Relaxed structures from a DFT study of vanadium on W's site in free-standing monolayer WSe2 (2H) under 4% biaxial tension

They can include metastable forms and reference structures, such as a clean host or a free molecule. Learned potentials proposed many of the starting structures, and made any amorphous part.

A slab (Se72VW35, charge -2, net moment 1 μB), relaxed in r2SCAN+rVV10:
108
Lattice="20.5869 0 0 -10.2934 17.8287 0 0 0 19" pbc="T T F"
Se 0.001 1.97 7.91
Se 3.428 1.979 7.881
Se 6.861 1.977 7.885
Se 10.294 1.98 7.883
Se 13.727 1.978 7.885
Se 17.161 1.978 7.882
Se -1.714 4.962 7.879
Se 1.714 4.962 7.879
Se 5.143 4.953 7.885
Se 8.577 4.952 7.883
Se 12.01 4.952 7.883
Se 15.444 4.953 7.885
Se -3.43 7.928 7.881
Se 0 7.929 7.882
Se 3.429 7.928 7.881
Se 6.861 7.925 7.883
Se 10.293 7.926 7.883
Se 13.725 7.925 7.883
Se -5.142 10.895 7.88
Se -1.714 10.897 7.881
Se 1.714 10.897 7.881
Se 5.142 10.895 7.88
Se 8.575 10.899 7.885
Se 12.011 10.899 7.885
Se -6.854 13.864 7.88
Se -3.427 13.865 7.883
Se 0 13.866 7.881
Se 3.427 13.865 7.882
Se 6.855 13.864 7.88
Se 10.295 13.871 7.88
Se -8.589 16.845 7.912
Se -5.141 16.834 7.879
Se -1.714 16.835 7.881
Se 1.713 16.835 7.881
Se 5.14 16.833 7.879
Se 8.589 16.845 7.913
V 0 0.002 9.5
W 3.454 0.002 9.5
W 17.132 0 9.5
W -1.727 2.992 9.5
W 1.729 2.992 9.5
W 5.142 2.969 9.5
W 8.578 2.97 9.5
W 12.01 2.97 9.5
W 15.446 2.969 9.5
W 6.86 5.943 9.5
W 10.293 5.944 9.5
W 13.726 5.944 9.5
W -3.427 5.952 9.499
W 0 5.95 9.5
W 3.426 5.951 9.5
W -5.144 8.917 9.499
W -1.715 8.919 9.499
W 1.715 8.919 9.499
W 5.144 8.917 9.5
W 8.577 8.916 9.5
W 12.009 8.915 9.5
W -6.852 11.886 9.5
W -3.428 11.884 9.5
W 0 11.887 9.499
W 3.428 11.884 9.499
W 6.851 11.886 9.499
W 10.293 11.893 9.5
W 8.569 14.835 9.5
W 12.019 14.836 9.5
W -5.141 14.855 9.5
W -1.712 14.855 9.5
W 1.712 14.855 9.499
W 5.141 14.855 9.5
W -3.427 17.821 9.5
W 0 17.826 9.5
W 3.427 17.82 9.5
Se 0 1.97 11.089
Se 3.428 1.98 11.118
Se 6.861 1.978 11.115
Se 10.294 1.98 11.116
Se 13.727 1.978 11.115
Se 17.161 1.979 11.118
Se -1.714 4.962 11.12
Se 1.714 4.962 11.121
Se 5.143 4.953 11.115
Se 8.577 4.952 11.116
Se 12.011 4.952 11.116
Se 15.444 4.953 11.115
Se -3.43 7.928 11.118
Se 0 7.929 11.117
Se 3.429 7.928 11.118
Se 6.861 7.925 11.116
Se 10.293 7.926 11.117
Se 13.725 7.925 11.116
Se -5.142 10.895 11.119
Se -1.714 10.897 11.118
Se 1.714 10.897 11.118
Se 5.142 10.895 11.119
Se 8.575 10.899 11.114
Se 12.011 10.899 11.114
Se -6.854 13.863 11.121
Se -3.427 13.865 11.117
Se 0 13.865 11.118
Se 3.427 13.865 11.117
Se 6.855 13.864 11.12
Se 10.294 13.871 11.12
Se -8.588 16.845 11.088
Se -5.141 16.834 11.121
Se -1.713 16.835 11.118
Se 1.713 16.835 11.118
Se 5.139 16.833 11.121
Se 8.59 16.844 11.087

A slab (Se72VW35, charge -2, net moment 3 μB), relaxed in r2SCAN+rVV10:
108
Lattice="20.5869 0 0 -10.2934 17.8287 0 0 0 19" pbc="T T F"
Se -0.016 1.978 7.936
Se 3.433 1.972 7.881
Se 6.864 1.976 7.885
Se 10.293 1.978 7.884
Se 13.724 1.975 7.885
Se 17.175 1.969 7.914
Se 5.145 4.949 7.886
Se -1.713 5.023 7.861
Se 1.718 4.962 7.883
Se 8.579 4.951 7.882
Se 12.011 4.951 7.885
Se 15.445 4.955 7.885
Se -3.432 7.943 7.882
Se 0.007 7.943 7.882
Se 3.434 7.927 7.881
Se 6.865 7.922 7.883
Se 10.295 7.923 7.882
Se 13.726 7.925 7.884
Se -5.137 10.894 7.877
Se -1.711 10.899 7.88
Se 1.715 10.895 7.878
Se 5.145 10.89 7.881
Se 8.58 10.898 7.886
Se 12.014 10.896 7.885
Se -6.837 13.848 7.879
Se -3.419 13.86 7.881
Se -0.001 13.86 7.88
Se 3.418 13.85 7.881
Se 6.854 13.86 7.883
Se 10.302 13.87 7.881
Se -8.523 16.806 7.884
Se -5.118 16.826 7.879
Se -1.71 16.83 7.877
Se 1.698 16.829 7.882
Se 5.087 16.801 7.861
Se 8.572 16.854 7.937
W 1.737 2.987 9.5
W 5.143 2.963 9.5
W 8.579 2.971 9.5
W 12.009 2.967 9.5
W 15.437 2.973 9.5
W -1.716 3.097 9.5
W 6.864 5.94 9.5
W 10.294 5.942 9.5
W 13.729 5.944 9.5
W -3.429 5.969 9.5
W 0.002 5.969 9.5
W 3.43 5.951 9.5
W -5.145 8.925 9.5
W -1.712 8.926 9.5
W 1.721 8.924 9.5
W 5.148 8.913 9.5
W 8.581 8.913 9.5
W 12.01 8.913 9.5
W -6.843 11.875 9.5
W -3.425 11.881 9.5
W 0.003 11.884 9.5
W 3.425 11.875 9.5
W 6.854 11.882 9.5
W 10.299 11.893 9.5
W -8.547 14.823 9.5
W -5.128 14.846 9.5
W 1.707 14.847 9.5
W 5.125 14.842 9.5
W 8.575 14.83 9.5
W -1.709 14.853 9.5
V -10.162 17.753 9.5
W -6.818 17.819 9.5
W -3.413 17.817 9.5
W -0.008 17.822 9.5
W 3.41 17.814 9.5
W 6.753 17.766 9.5
Se -0.016 1.978 11.063
Se 3.433 1.972 11.119
Se 6.864 1.976 11.115
Se 10.293 1.978 11.116
Se 13.724 1.975 11.115
Se 17.175 1.969 11.086
Se 5.145 4.949 11.114
Se -1.714 5.023 11.139
Se 1.718 4.962 11.117
Se 8.579 4.951 11.117
Se 12.011 4.951 11.114
Se 15.445 4.955 11.115
Se -3.432 7.943 11.118
Se 0.007 7.943 11.118
Se 3.434 7.927 11.119
Se 6.865 7.922 11.116
Se 10.295 7.923 11.117
Se 13.726 7.925 11.116
Se -5.137 10.894 11.123
Se -1.711 10.899 11.12
Se 1.715 10.895 11.121
Se 5.145 10.89 11.119
Se 8.58 10.898 11.113
Se 12.014 10.896 11.115
Se -6.837 13.848 11.121
Se -3.419 13.86 11.119
Se -0.001 13.86 11.12
Se 3.418 13.85 11.118
Se 6.854 13.86 11.117
Se 10.302 13.869 11.119
Se -8.522 16.806 11.116
Se -5.118 16.826 11.121
Se -1.71 16.83 11.123
Se 1.698 16.829 11.118
Se 5.087 16.801 11.139
Se 8.573 16.853 11.063

A slab (Se72VW35, charge +1, net moment 2 μB), relaxed in rev-vdW-DF2:
108
Lattice="20.6193 0 0 -10.3097 17.8569 0 0 0 19" pbc="T T F"
Se 0.002 1.973 7.894
Se 3.435 1.978 7.868
Se 6.872 1.984 7.867
Se 10.311 1.986 7.863
Se 13.746 1.982 7.865
Se 17.18 1.983 7.864
Se -1.718 4.969 7.867
Se 1.716 4.975 7.864
Se 5.156 4.963 7.864
Se 8.592 4.958 7.864
Se 12.025 4.961 7.863
Se 15.465 4.964 7.864
Se -3.439 7.941 7.862
Se 0.001 7.947 7.862
Se 3.438 7.939 7.863
Se 6.871 7.936 7.862
Se 10.311 7.938 7.864
Se 13.747 7.934 7.863
Se -5.15 10.911 7.863
Se -1.716 10.911 7.862
Se 1.714 10.913 7.862
Se 5.152 10.911 7.863
Se 8.592 10.91 7.864
Se 12.026 10.912 7.865
Se -6.855 13.877 7.858
Se -3.432 13.885 7.864
Se 0.001 13.889 7.863
Se 3.43 13.882 7.862
Se 6.855 13.88 7.858
Se 10.312 13.898 7.871
Se -8.609 16.873 7.905
Se -5.138 16.858 7.861
Se -1.712 16.861 7.863
Se 1.711 16.863 7.861
Se 5.145 16.861 7.865
Se 8.607 16.869 7.899
W 10.309 0.001 9.5
W 17.171 0 9.499
V 20.611 0.01 9.499
W -1.721 2.983 9.5
W 1.717 2.996 9.5
W 5.148 2.977 9.5
W 8.593 2.974 9.5
W 12.029 2.977 9.5
W 15.467 2.977 9.5
W -3.439 5.961 9.5
W -0.001 5.966 9.5
W 3.44 5.956 9.5
W 6.875 5.954 9.5
W 10.309 5.954 9.5
W 13.745 5.951 9.5
W -5.156 8.93 9.5
W -1.719 8.929 9.5
W 1.72 8.933 9.5
W 5.154 8.93 9.5
W 8.588 8.926 9.5
W 12.033 8.928 9.5
W -6.87 11.899 9.5
W -3.43 11.901 9.5
W -0.001 11.906 9.5
W 3.431 11.9 9.5
W 6.873 11.9 9.499
W 10.307 11.912 9.499
W -8.559 14.862 9.5
W -5.15 14.878 9.5
W -1.715 14.878 9.5
W 1.718 14.88 9.5
W 5.146 14.876 9.499
W 8.561 14.866 9.499
W -6.847 17.846 9.5
W -3.427 17.854 9.501
W 3.426 17.852 9.499
Se 0.002 1.973 11.105
Se 3.434 1.978 11.132
Se 6.872 1.984 11.134
Se 10.311 1.986 11.137
Se 13.746 1.982 11.134
Se 17.18 1.983 11.135
Se -1.718 4.969 11.133
Se 1.716 4.975 11.136
Se 5.156 4.963 11.136
Se 8.592 4.958 11.136
Se 12.026 4.961 11.136
Se 15.465 4.964 11.135
Se -3.439 7.941 11.138
Se 0.001 7.946 11.138
Se 3.438 7.939 11.137
Se 6.872 7.936 11.138
Se 10.311 7.939 11.135
Se 13.747 7.934 11.137
Se -5.15 10.911 11.137
Se -1.715 10.911 11.138
Se 1.715 10.913 11.139
Se 5.153 10.912 11.136
Se 8.592 10.91 11.135
Se 12.026 10.913 11.134
Se -6.855 13.877 11.142
Se -3.432 13.885 11.137
Se 0.002 13.889 11.137
Se 3.431 13.883 11.137
Se 6.855 13.88 11.14
Se 10.312 13.898 11.128
Se -8.609 16.873 11.094
Se -5.138 16.858 11.139
Se -1.712 16.861 11.138
Se 1.712 16.863 11.138
Se 5.145 16.861 11.134
Se 8.606 16.869 11.099

A slab (Se72VW35, net moment 1 μB), relaxed in rev-vdW-DF2:
108
Lattice="20.6193 0 0 -10.3097 17.8569 0 0 0 19" pbc="T T F"
Se 0 1.969 7.903
Se 3.434 1.982 7.869
Se 6.874 1.983 7.867
Se 10.31 1.984 7.865
Se 13.747 1.983 7.867
Se 17.188 1.981 7.871
Se -1.719 4.975 7.866
Se 1.718 4.974 7.866
Se 5.153 4.961 7.867
Se 8.591 4.96 7.866
Se 12.028 4.96 7.866
Se 15.465 4.961 7.866
Se -3.437 7.941 7.864
Se 0 7.945 7.863
Se 3.436 7.941 7.864
Se 6.872 7.937 7.866
Se 10.309 7.937 7.865
Se 13.746 7.937 7.865
Se -5.151 10.91 7.863
Se -1.716 10.913 7.863
Se 1.717 10.913 7.864
Se 5.15 10.91 7.864
Se 8.589 10.913 7.868
Se 12.029 10.913 7.868
Se -6.861 13.883 7.866
Se -3.429 13.885 7.864
Se 0 13.887 7.863
Se 3.43 13.884 7.864
Se 6.862 13.882 7.867
Se 10.31 13.893 7.869
Se -8.604 16.872 7.903
Se -5.144 16.858 7.865
Se -1.714 16.862 7.863
Se 1.714 16.863 7.864
Se 5.141 16.857 7.866
Se 8.604 16.873 7.906
V 0.002 -0.001 9.501
W 10.309 -0.001 9.5
W -1.719 2.997 9.501
W 1.721 2.993 9.501
W 5.152 2.975 9.501
W 8.593 2.976 9.5
W 12.028 2.975 9.5
W 15.468 2.974 9.501
W -3.439 5.96 9.5
W -0.001 5.965 9.501
W 3.437 5.96 9.501
W 6.872 5.953 9.501
W 10.309 5.953 9.5
W 13.747 5.953 9.5
W -5.154 8.93 9.5
W -1.718 8.933 9.5
W 1.717 8.932 9.5
W 5.153 8.93 9.5
W 8.591 8.929 9.501
W 12.028 8.928 9.5
W -6.866 11.9 9.5
W -3.433 11.902 9.499
W 0 11.905 9.499
W 3.433 11.903 9.5
W 6.865 11.899 9.501
W 10.308 11.909 9.501
W -8.576 14.869 9.501
W -5.145 14.875 9.5
W -1.714 14.879 9.499
W 1.715 14.878 9.5
W 5.144 14.876 9.501
W 8.578 14.87 9.502
W 6.853 17.847 9.502
W -6.857 17.85 9.501
W -3.429 17.853 9.5
W 3.429 17.855 9.501
Se -0.001 1.969 11.098
Se 3.435 1.983 11.132
Se 6.875 1.982 11.133
Se 10.31 1.983 11.135
Se 13.746 1.983 11.134
Se 17.187 1.981 11.131
Se -1.719 4.976 11.136
Se 1.717 4.974 11.135
Se 5.154 4.961 11.134
Se 8.591 4.96 11.135
Se 12.028 4.96 11.134
Se 15.465 4.961 11.134
Se -3.437 7.942 11.136
Se 0 7.945 11.136
Se 3.436 7.941 11.136
Se 6.872 7.937 11.135
Se 10.309 7.937 11.135
Se 13.747 7.937 11.135
Se -5.15 10.91 11.136
Se -1.716 10.913 11.136
Se 1.716 10.914 11.136
Se 5.15 10.91 11.137
Se 8.589 10.913 11.134
Se 12.029 10.913 11.133
Se -6.86 13.882 11.136
Se -3.429 13.884 11.135
Se 0 13.887 11.136
Se 3.429 13.884 11.137
Se 6.861 13.882 11.135
Se 10.31 13.892 11.134
Se -8.603 16.872 11.1
Se -5.143 16.858 11.135
Se -1.714 16.862 11.136
Se 1.713 16.862 11.136
Se 5.14 16.857 11.137
Se 8.604 16.872 11.099

A slab (Se72VW35, charge -1), relaxed in rev-vdW-DF2:
108
Lattice="20.6193 0 0 -10.3097 17.8569 0 0 0 19" pbc="T T F"
Se 0.002 1.955 7.892
Se 3.433 1.981 7.866
Se 6.872 1.981 7.866
Se 10.311 1.982 7.865
Se 13.75 1.981 7.867
Se 17.189 1.98 7.867
Se -1.716 4.962 7.864
Se 1.715 4.961 7.863
Se 5.151 4.959 7.866
Se 8.59 4.959 7.865
Se 12.029 4.959 7.866
Se 15.468 4.959 7.866
Se -3.435 7.938 7.864
Se 0 7.937 7.864
Se 3.434 7.937 7.864
Se 6.872 7.937 7.865
Se 10.309 7.938 7.865
Se 13.747 7.937 7.865
Se -5.153 10.913 7.863
Se -1.717 10.913 7.864
Se 1.718 10.913 7.864
Se 5.152 10.913 7.864
Se 8.59 10.916 7.866
Se 12.029 10.916 7.867
Se -6.87 13.891 7.863
Se -3.435 13.888 7.865
Se 0.001 13.887 7.864
Se 3.436 13.888 7.865
Se 6.871 13.89 7.864
Se 10.311 13.895 7.865
Se -8.616 16.879 7.892
Se -5.155 16.862 7.862
Se -1.718 16.862 7.864
Se 1.718 16.863 7.865
Se 5.155 16.862 7.864
Se 8.617 16.879 7.894
V 0.001 0.001 9.501
W -1.719 2.983 9.5
W 1.722 2.983 9.5
W 5.153 2.974 9.499
W 8.591 2.974 9.499
W 12.029 2.974 9.499
W 15.469 2.974 9.5
W -3.433 5.956 9.5
W 0 5.955 9.5
W 3.432 5.955 9.5
W 6.871 5.952 9.499
W 10.309 5.953 9.499
W 13.748 5.952 9.499
W -5.152 8.93 9.499
W -1.718 8.93 9.499
W 1.717 8.93 9.499
W 5.152 8.93 9.499
W 8.591 8.93 9.499
W 12.028 8.93 9.499
W -6.867 11.906 9.499
W -3.434 11.903 9.499
W 0 11.905 9.499
W 3.435 11.904 9.499
W 6.867 11.906 9.5
W 10.309 11.91 9.499
W -8.586 14.874 9.5
W -5.152 14.88 9.499
W -1.716 14.879 9.499
W 1.717 14.879 9.499
W 5.152 14.88 9.5
W 8.588 14.873 9.5
W -6.864 17.855 9.5
W -3.435 17.851 9.499
W 0 17.854 9.499
W 3.436 17.851 9.5
W 6.865 17.854 9.501
Se 0.001 1.955 11.108
Se 3.433 1.981 11.134
Se 6.872 1.981 11.132
Se 10.31 1.982 11.133
Se 13.749 1.981 11.133
Se 17.189 1.982 11.135
Se -1.716 4.962 11.136
Se 1.715 4.962 11.137
Se 5.151 4.959 11.133
Se 8.59 4.96 11.133
Se 12.029 4.96 11.133
Se 15.468 4.96 11.133
Se -3.435 7.938 11.134
Se 0 7.938 11.134
Se 3.435 7.937 11.134
Se 6.871 7.937 11.132
Se 10.309 7.938 11.133
Se 13.747 7.938 11.133
Se -5.152 10.913 11.134
Se -1.717 10.913 11.134
Se 1.717 10.913 11.134
Se 5.152 10.913 11.135
Se 8.589 10.916 11.133
Se 12.029 10.916 11.132
Se -6.869 13.89 11.136
Se -3.434 13.888 11.133
Se 0 13.887 11.134
Se 3.435 13.887 11.134
Se 6.871 13.89 11.136
Se 10.311 13.894 11.135
Se -8.615 16.879 11.109
Se -5.155 16.862 11.137
Se -1.718 16.862 11.134
Se 1.717 16.862 11.135
Se 5.154 16.861 11.138
Se 8.618 16.878 11.108
